Computed properties of VCuCl2F (P2/m)

This crystal was derived from VCuBr2F (P2/m; itself a randomly generated crystal) by replacing Br by Cl.

The geometry is from PBEsol (420 eV cutoff) under symmetry constraints. Single-point runs followed with the hybrid HSE03. Values from the machine-learned potential PET-OMat-S follow a separate relaxation.

Computing times, on virtual CPUs of a shared Intel Xeon (Granite Rapids) server
Method | k-points | One run
PBEsol | 6×6×5 | 84 s on 6 CPUs
HSE03 | 3×3×3 | 5.7 min on 2 CPUs
PET-OMat-S | n/a | under 1 s on 1 CPU
One run is the wall time to compute the 10-atom cell from scratch, at fixed geometry with those k-points, plus any analysis of its bands, orbitals and charges, which differs between methods.

A machine-learned potential finds that this structure, once disturbed, distorts and gains at least 115 meV per atom. Bulk VCuCl2F was computed with one antiparallel order, which can lower its symmetry. At its relaxed geometry under PBEsol, the parallel order ends about 175 meV per magnetic atom higher, and no other order was tried.

data_VCuCl2F
_symmetry_space_group_name_H-M 'P2/m'
_symmetry_Int_Tables_number 10
_cell_length_a 3.95
_cell_length_b 3.3
_cell_length_c 6.654
_cell_angle_alpha 90
_cell_angle_beta 104.64
_cell_angle_gamma 90
loop_
_atom_site_label
_atom_site_fract_x
_atom_site_fract_y
_atom_site_fract_z
F1 0 0.5 0
V1 0.5 0.5 0
Cu1 0.5 0.5 0.5
Cl1 0.655 0 0.2842

V has 4 Cl at 2.47 and 2 F at 1.98 Å; Cu has 4 Cl at 2.37 Å.

At 0 K, PET-OMat-S finds it unstable, with imaginary vibration at the zone centre (down to 74i cm⁻¹).

Property | Method and value
Band gap (eV) | PBEsol gives 0.22, HSE03 gives 2.78
Formation energy (eV/atom) | PBEsol gives −1.075
Volume per atom (Å³) | PBEsol gives 16.78, PET-OMat-S gives 19.02